Relaxed structures: amorphous Si46S54

A learned potential made each cell by melting and quenching, and DFT then relaxed it at 0 K.

A cell of the glass, with its volume free (54 S and 46 Si atoms), relaxed in r2SCAN+rVV10:
100
Lattice="14.0265 0 0 0 14.0265 0 0 0 14.0265" pbc="T T T"
Si 9.254 9.252 0.075
S 7.109 9.943 0.44
S 10.91 6.525 0.617
Si 8.711 6.775 0.575
Si 10.788 11.119 0.596
Si 6.547 7.803 0.885
S 11.178 3.176 1.32
Si 10.697 13.474 1.311
S 8.01 4.829 1.451
Si 1.036 5.264 1.932
Si 13.977 9.028 1.853
S 0.413 12.919 1.931
S 0.563 3.219 1.958
S 7.116 0.493 2.073
Si 3.407 7.455 2.109
S 3.117 11.151 2.207
Si 9.667 4.018 2.539
Si 11.961 10.219 2.465
Si 11.257 6.886 2.686
S 5.456 7.788 2.701
Si 2.124 9.321 2.715
Si 9.13 0.553 2.83
Si 12.556 13.45 2.813
Si 13.593 6.931 2.867
S 2.864 5.602 3.022
Si 12.625 3.193 3.099
S 10.553 8.811 3.327
Si 1.822 12.344 3.446
S 9.191 2.454 3.901
S 12.601 1.123 4.046
S 10.196 5.566 3.961
S 11.953 11.731 3.994
S 2.766 0.131 4.058
S 5.672 12.089 4.125
Si 6.882 13.817 4.064
S 8.877 13.34 4.579
Si 2.295 9.478 5.008
Si 13.904 7.228 5.246
S 1.169 11.303 5.233
Si 4.434 13.455 5.192
S 5.778 1.068 5.384
S 4.391 9.517 5.509
S 13.415 5.216 5.784
S 1.816 7.684 6.047
S 12.732 8.818 6.109
Si 4.826 10.835 7.112
S 3.842 12.706 7.118
S 6.975 10.886 7.206
Si 12.404 5.396 7.647
S 10.744 6.725 7.732
S 8.677 4.41 7.802
S 11.974 3.295 7.857
Si 12.404 8.038 8.086
S 9.27 1.174 8.263
S 7.206 7.728 8.339
S 2.301 3.096 8.566
Si 10.063 3.099 8.76
S 4.114 6.131 8.848
S 5.665 2.889 8.859
S 13.699 6.55 8.935
Si 6.546 9.701 8.922
S 4.429 9.937 9.028
S 12.255 9.851 9.19
Si 7.219 4.263 9.328
Si 3.973 4.055 9.42
Si 6.126 6.316 9.439
S 6.682 13.61 9.861
Si 8.746 0.173 10.067
S 12.61 0.319 10.116
S 9.918 12.399 10.151
Si 1.836 2.887 10.655
S 10.344 3.431 10.864
S 9.564 7.037 10.944
Si 7.621 10.173 10.947
S 13.885 3.56 10.989
Si 11.777 9.519 11.279
Si 8.328 3.939 11.402
S 1.718 0.93 11.466
Si 13.684 1.494 11.522
S 3.476 3.953 11.493
Si 6.844 12.31 11.539
Si 11.401 13.219 11.488
S 6.167 6.299 11.722
Si 9.536 9.059 11.727
Si 8.781 1 12.277
S 12.975 8.042 12.271
S 4.915 11.657 12.298
Si 8.363 6.069 12.357
Si 5.937 9.797 12.519
S 7.332 2.521 12.63
Si 12.132 11.353 12.631
S 2.266 8.977 12.899
Si 5.084 7.654 13.047
S 0.203 11.341 12.954
S 7.915 13.231 13.151
Si 10.854 0.594 13.288
S 12.863 1.384 13.462
Si 0.233 9.272 13.516
S 1.461 5.657 13.819
Si 2.915 7.206 13.867

A cell of the glass, with its volume free (54 S and 46 Si atoms), relaxed in r2SCAN+rVV10:
100
Lattice="13.863 0 0 0 13.863 0 0 0 13.863" pbc="T T T"
Si 6.857 8.702 0.017
S 2.522 0.175 0.305
Si 11.374 2.805 0.264
Si 7.634 3.084 0.402
Si 12.518 6.857 0.357
S 10.503 7.563 0.398
Si 4.569 8.463 0.508
S 13.822 8.523 0.475
Si 4.347 6.197 0.553
Si 7.555 5.516 0.841
Si 7.986 11.083 1.012
Si 6.115 0.503 1.135
S 2.278 6.16 1.096
S 4.421 11.475 1.216
S 9.882 12.093 1.159
S 12.618 1.352 1.33
S 3.607 3.181 1.516
Si 3.935 1.087 1.636
Si 9.653 6.177 1.778
Si 11.182 4.416 1.914
S 13.031 5.499 1.919
S 7.854 9.109 1.872
S 5.803 5.684 2.085
Si 6.229 12.276 2.054
S 7.306 1.955 2.213
Si 3.966 9.731 2.427
S 1.885 10.044 2.755
S 3.611 0.415 3.647
S 9.967 6.967 3.738
S 11.018 3.488 3.822
Si 5.342 13.055 4.099
S 13.062 8.497 4.238
S 5.05 9.397 4.237
S 2.182 6.864 4.259
Si 1.297 8.802 4.423
S 8.232 11.153 4.354
S 11.709 11.701 4.471
S 7.771 4.516 4.611
Si 9.821 5.045 4.636
S 6.701 0.304 5.334
Si 4.715 11.192 5.399
Si 9.988 11.21 5.539
Si 12.409 9.983 5.646
S 4.475 5.278 5.828
Si 7.524 12.325 6.011
S 2.807 11.608 6.201
Si 2.796 6.553 6.256
S 10.48 9.35 6.416
Si 1.761 9.749 6.541
Si 8.052 5.069 6.66
S 10.168 5.203 6.729
S 9.343 12.604 7.05
S 6.093 11.141 7.054
S 1.371 5.271 7.238
Si 13.713 10.854 7.35
S 7.111 6.839 7.427
S 3.124 8.302 7.446
Si 5.61 5.343 7.627
S 3.524 2.37 7.743
S 6.881 3.618 7.674
S 0.751 0.429 8.423
Si 2.76 4.252 8.456
S 11.798 2.269 8.809
S 12.606 7.521 8.842
Si 12.81 9.658 9.126
Si 2.281 1.647 9.308
S 4.299 5.509 9.276
Si 13.168 1.026 9.849
S 9.974 5.22 9.928
S 8.807 0.127 9.967
S 1.594 3.527 10.099
S 12.179 12.851 10.242
Si 11.305 6.861 10.406
Si 10.749 10.163 10.448
Si 10.821 3.32 10.454
S 9.668 8.313 10.567
S 0.552 10.177 10.606
S 3.204 0.524 10.859
S 7.035 2.987 10.852
Si 10.028 12.543 10.989
Si 8.956 1.995 11.099
S 1.009 6.563 11.6
Si 13.166 11.403 11.723
Si 13.733 1.733 12.013
Si 12.844 6.005 12.082
Si 12.403 3.664 12.179
Si 2.266 1.556 12.53
S 11.525 10.323 12.46
S 4.405 5.12 12.563
Si 6.094 2.338 12.677
S 6.402 0.224 12.893
S 3.088 8.99 12.884
S 7.443 10.513 12.855
S 7.41 6.806 12.953
Si 3.91 3.144 13.239
Si 10.219 13.35 13.288
Si 12.566 0.17 13.406
Si 9.42 1.741 13.369
Si 1.613 7.527 13.429
S 0.121 12.377 13.386

A cell of the glass, with its volume free (54 S and 46 Si atoms), relaxed in r2SCAN+rVV10:
100
Lattice="13.88 0 0 0 13.88 0 0 0 13.88" pbc="T T T"
S 0.003 1.046 0.338
S 6.636 5.399 0.323
S 3.328 13.865 0.566
S 3.833 3.86 1.075
S 0.162 10.009 1.09
Si 13.699 7.832 1.153
S 10.352 1.888 1.318
S 7.008 2.284 1.36
Si 2.246 10.316 1.439
Si 1.827 4.536 1.455
Si 10.706 5.293 1.543
Si 11.907 3.318 1.69
S 6.593 8.911 2.144
Si 1.592 6.746 2.226
S 9.611 10.419 2.228
Si 2.618 12.558 2.157
Si 8.772 2.741 2.461
Si 11.864 7.16 2.491
S 6.075 13.228 2.624
S 9.078 4.819 2.889
Si 2.787 8.638 2.997
S 0.78 13.29 2.961
Si 6.522 1.34 3.185
Si 0.975 3.292 3.373
Si 10.746 9.014 3.373
Si 8.078 9.665 3.502
S 12.738 2.938 3.595
Si 5.03 8.711 3.552
Si 4.373 12.668 3.823
Si 1.495 1.094 4.106
S 4.944 2.413 4.142
S 12.481 10.024 4.179
S 8.337 1.685 4.268
Si 0.714 6.425 4.361
S 12.444 6.401 4.458
S 9.209 8.231 4.622
Si 3.688 0.843 4.801
S 5.374 7.055 4.881
Si 5.245 10.653 4.874
S 1.581 4.554 5.033
S 7.353 11.049 4.954
Si 1.879 8.324 5.227
S 1.855 11.752 5.718
S 0.36 1.031 5.953
Si 3.99 7.946 6.241
Si 12.473 10.357 6.282
Si 0.95 10.037 6.623
S 11.622 12.295 6.682
S 4.713 9.905 6.834
Si 1.512 13.428 7.008
Si 3.539 0.722 7.127
S 5.634 0.193 7.35
S 11.243 9.225 7.6
S 4.062 6.632 7.923
Si 10.647 11.195 8.223
S 2.947 2.277 8.5
S 8.546 11.464 8.484
S 6.142 3.531 8.734
S 8.433 1.164 8.819
Si 1.909 9.821 8.8
S 0.335 13.12 8.754
Si 6.296 1.388 8.977
Si 3.055 7.81 9.378
S 3.292 11.399 9.362
Si 1.988 12.897 10.098
Si 3.218 1.017 10.223
S 0.273 9.797 10.187
S 11.263 11.798 10.192
S 1.549 6.568 10.257
S 10.387 7.63 10.443
S 12.336 4.737 10.528
Si 9.168 11.806 10.515
S 5.291 0.677 10.731
Si 6.526 4.098 10.74
S 7.489 5.995 10.706
S 4.532 8.405 10.836
Si 8.89 1.331 10.871
S 11.003 1.502 11.156
S 4.533 4.393 11.489
Si 0.979 8.248 11.492
Si 11.526 6.314 11.72
S 8.374 10.261 11.752
S 8.373 13.348 11.774
S 2.278 2.024 11.855
S 7.72 2.765 11.966
Si 11.518 3.386 12.017
S 1.07 12.548 12
Si 9.874 8.83 12.109
Si 3.144 8.558 12.444
Si 8.108 5.967 12.748
Si 12.967 7.807 12.815
S 11.675 9.577 12.97
Si 1.696 0.392 13.091
Si 10.189 5.003 13.132
S 0.69 4.592 13.489
Si 4.66 5.185 13.453
S 8.7 7.831 13.609
S 3.557 10.312 13.582
Si 13.176 2.974 13.662
S 3.495 6.94 13.827

A cell of the glass, with its volume free (54 S and 46 Si atoms), relaxed in r2SCAN+rVV10:
100
Lattice="13.7057 0 0 0 13.7057 0 0 0 13.7057" pbc="T T T"
Si 12.535 6.668 0.037
S 11.695 8.661 0.213
Si 7.778 0.746 0.275
S 9.87 0.723 0.252
S 6.792 2.617 0.434
Si 10.522 4.084 0.353
S 12.89 12.748 0.66
Si 7.621 6.283 0.812
S 0.838 6.807 0.755
S 5.664 5.677 1.399
S 11.462 5.585 1.518
S 2.164 1.016 1.658
Si 10.412 2.243 1.731
Si 4.473 10.896 1.738
Si 2.139 11.051 1.738
S 4.629 8.767 1.837
Si 0.88 13.014 1.95
S 7.12 13.231 1.907
S 8.542 6.093 2.743
S 13.684 3.436 2.939
S 1.418 9.502 3.01
S 9.043 9.343 3.18
Si 6.565 5.48 3.31
Si 1.081 1.67 3.377
Si 8.88 2.496 3.468
S 6.695 3.275 3.619
Si 3.326 8.675 3.552
Si 8.055 0.282 3.723
Si 3.171 6.402 3.829
Si 5.506 11.309 3.823
S 13.68 13.587 3.788
S 13.207 6.942 4.191
S 12.139 10.428 4.21
Si 7.319 9.896 4.376
S 9.68 12.826 4.447
Si 10.451 9.239 4.786
Si 0.611 3.873 4.944
S 2.069 2.308 5.148
Si 5.17 6.292 5.061
S 4.201 10.056 5.058
Si 6.266 13.319 5.116
Si 1.281 6.093 5.168
Si 9.711 3.248 5.598
Si 11.651 7.346 5.626
Si 8.464 11.475 5.619
Si 6.264 2.968 5.749
S 5 1.229 5.789
Si 6.545 8.143 5.9
S 1.284 10.706 6.097
S 11.326 1.937 6.174
Si 12.886 10.409 6.191
Si 12.623 3.636 6.487
S 5.119 4.604 6.472
Si 10.91 5.215 6.49
S 9.771 10.173 6.615
S 8.227 6.948 6.708
S 8.043 2.661 6.87
S 7.143 12.525 6.914
S 1.538 6.709 7.203
S 12.412 8.562 7.249
S 12.408 12.036 7.502
Si 0.801 11.839 7.812
S 6.039 8.94 7.862
S 1.901 13.616 8.237
S 0.007 3.572 8.344
S 10.281 5.043 8.565
Si 0.273 5.699 8.61
Si 7.738 7.868 8.585
S 3.324 4.32 9.385
S 9.193 9.193 9.479
S 1.275 10.683 9.543
Si 11.832 6.146 9.623
Si 2.069 12.562 10.094
S 7.228 6.498 10.159
Si 1.881 5.636 10.297
S 6.438 3.322 10.626
Si 10.472 7.874 10.581
S 4.083 12.338 10.702
S 4.338 8.949 10.957
Si 4.465 3.991 11.112
S 0.064 8.116 11.207
S 11.979 11.216 11.496
Si 3.172 7.231 11.556
S 0.881 13.577 11.566
S 0.861 4.486 11.809
Si 12.557 5.274 11.764
Si 8.614 6.933 11.758
Si 11.975 9.136 11.874
S 6.97 0.142 12.081
Si 3.804 10.726 12.118
Si 5.995 2.02 12.25
S 3.88 2.289 12.292
S 11.479 3.475 12.273
S 4.511 5.759 12.345
Si 0.021 11.906 12.587
Si 1.454 8.116 12.892
S 8.601 5.049 12.99
Si 1.74 10.418 13.226
S 7.744 8.089 13.389
S 5.306 11.388 13.548

A cell of the glass, with its volume free (54 S and 46 Si atoms), relaxed in r2SCAN+rVV10:
100
Lattice="13.8427 0 0 0 13.8427 0 0 0 13.8427" pbc="T T T"
S 11.913 8.559 0.136
S 5.431 9.66 0.143
Si 10.662 4.359 0.306
Si 9.331 13.115 0.317
Si 0.108 3.924 0.629
S 12.077 3.078 1.217
S 0.123 5.961 1.261
Si 5.617 0.321 1.441
S 9.846 6.033 1.395
Si 3.768 12.738 1.448
S 11.184 13.108 1.454
S 1.625 2.828 1.581
S 8.722 2.287 1.91
S 5.108 2.376 1.946
Si 4.707 10.684 1.922
Si 7.924 0.237 1.96
S 1.559 8.475 2.491
S 0.695 13.644 2.934
S 6.498 11.349 2.991
Si 3.27 9.472 3.363
Si 10.414 12.646 3.401
Si 2.756 13.168 3.503
S 10.066 10.54 3.551
S 8.606 13.641 3.956
S 1.819 5.405 4.194
Si 0.916 7.34 4.212
S 4.345 7.838 4.224
Si 8.012 10.386 4.204
S 12.607 7.253 4.318
S 7.837 8.252 4.263
S 3.397 1.058 4.63
S 13.84 2.634 4.646
S 0.308 10.814 4.74
Si 13.718 12.879 4.722
Si 2.437 11.168 4.792
S 11.67 13.41 4.943
Si 1.596 1.596 5.634
Si 0.829 4.264 5.731
S 1.264 8.103 6.171
Si 6.982 8.533 6.218
Si 4.662 8.383 6.261
Si 13.157 7.207 6.394
Si 7.313 10.841 6.463
S 0.75 13.692 6.533
Si 3.731 10.577 6.697
S 5.447 11.93 6.713
S 9.319 5.675 6.788
S 2.207 3.164 6.955
S 13.316 5.2 7.104
S 9.006 2.226 7.452
S 6.218 4.206 7.483
S 12.84 10.547 7.548
S 3.896 6.841 7.553
Si 8.325 7.368 7.671
Si 8.313 4.184 7.939
Si 12.107 8.587 8.011
Si 8.831 11.057 8.289
S 10.246 12.693 8.304
Si 9.833 8.908 8.517
Si 5.491 5.885 8.575
S 2.807 10.142 8.613
S 7.097 7.024 9.38
Si 9.539 2.273 9.522
Si 12.912 10.757 9.687
S 11.653 2.074 9.81
S 8.926 4.272 9.981
Si 1.42 11.066 9.953
S 7.674 11.155 10.104
S 1.561 13.2 10.093
S 1.584 6.79 10.202
Si 11.151 12.307 10.237
S 4.518 5.076 10.286
Si 12.431 8.532 10.357
S 8.367 0.871 10.653
S 4.667 8.602 10.864
Si 10.156 8.845 10.86
Si 3.545 6.801 11.098
Si 11.522 0.543 11.316
Si 9.46 11.028 11.335
Si 0.511 7.995 11.603
Si 1.779 10.017 12.062
Si 0.985 13.366 12.137
S 8.89 7.635 12.196
S 0.683 3.74 12.426
Si 9.532 0.948 12.474
S 11.623 5.563 12.477
S 13.107 0.613 12.734
S 2.682 0.664 12.76
Si 3.818 8.979 12.794
S 3.996 3.681 12.883
S 7.188 4.028 13.115
S 0.606 11.479 13.138
S 6.129 0.709 13.164
S 3.269 6.92 13.226
Si 2.243 2.623 13.397
Si 13.236 6.935 13.391
S 8.868 11.158 13.398
Si 10.407 7.139 13.528
Si 8.888 2.87 13.71
Si 5.646 2.683 13.766

A cell of the glass, with its volume free (54 S and 46 Si atoms), relaxed in r2SCAN+rVV10:
100
Lattice="13.6405 0 0 0 13.6405 0 0 0 13.6405" pbc="T T T"
Si 10.708 3.567 0.229
Si 5.45 7.971 0.193
Si 9.926 5.827 0.448
S 5.543 10.079 0.541
S 4.286 4.284 0.577
Si 0.636 5.691 0.657
Si 2.989 6.056 0.801
S 12.685 11.464 0.946
Si 8.862 11.683 0.856
Si 0.658 0.697 1.567
S 1.933 9.738 1.642
S 13.208 7.274 1.681
S 10.03 10.06 1.735
S 1.823 2.417 1.966
Si 11.885 2.961 2.138
Si 0.365 3.955 2.146
Si 5.749 4.7 2.066
S 12.227 0.843 2.171
Si 5.729 7.008 2.345
Si 0.587 11.19 2.387
S 7.748 12.105 2.681
Si 9.634 6.655 2.78
S 1.665 12.968 2.829
S 8.69 1.793 2.94
Si 7.447 3.512 2.957
Si 3.446 6.865 2.987
Si 8.581 10.219 3.286
Si 7.63 7.997 3.418
Si 2.694 9.013 3.497
Si 10.265 3.02 3.825
Si 13.179 7.014 3.803
S 4.419 10.257 3.843
S 5.608 3.553 3.962
S 8.964 4.827 3.963
Si 0.754 5.016 4.175
S 13.165 10.636 4.151
S 11.086 7.198 4.321
S 2.856 5.428 4.499
Si 0.653 8.901 4.711
S 9.499 10.331 5.231
S 0.518 3.239 5.346
S 7.26 7.611 5.51
Si 4.524 10.132 5.95
Si 10.576 2.372 6.093
S 9.827 0.387 6.366
Si 7.899 9.481 6.368
S 6.389 11.037 6.413
S 6.482 1.142 6.592
S 4.005 8.181 6.66
S 0.481 8.614 6.817
S 2.915 11.25 6.8
Si 12.751 2.791 6.902
S 9.12 3.466 7.201
S 0.27 1.016 7.294
Si 8.381 1.46 7.519
Si 2.385 9.302 7.488
S 6.014 4.466 7.71
S 11.892 11.874 7.772
S 3.427 2.192 7.879
Si 5.515 2.433 7.992
S 1.968 5.347 8.054
S 12.246 4.25 8.375
Si 8.241 9.09 8.674
Si 13.082 13.328 8.72
Si 2.961 3.815 9.212
S 8.883 7.152 9.244
Si 0.435 4.722 9.365
S 6.245 9.092 9.378
S 1.199 12.374 9.502
S 2.383 9.055 9.597
S 9.189 10.824 9.583
Si 11.299 11.046 9.649
Si 8.035 1.277 9.899
Si 6.3 4.766 9.882
S 5.951 1.75 9.974
Si 6.802 7.038 9.992
S 12.571 9.369 9.992
Si 0.827 10.383 10.231
S 12.071 0.741 10.26
S 1.288 3.06 10.342
S 4.219 4.601 10.68
S 0.076 6.373 10.668
S 9.33 2.722 10.835
Si 11.723 12.589 11.416
S 6.47 11.905 11.566
Si 7.93 13.425 11.712
S 12.197 3.584 12.292
Si 7.15 7.357 12.324
S 1.349 10.549 12.278
Si 12.818 5.614 12.435
S 8.512 8.997 12.456
S 11.145 6.951 12.733
Si 9.345 1.893 12.838
Si 13.626 12.126 12.784
Si 9.947 13.205 12.889
S 3.508 7.54 13.009
S 0.951 0.372 13.111
Si 7.286 10.632 13.092
S 7.984 5.556 13.237
S 7.327 1.273 13.266
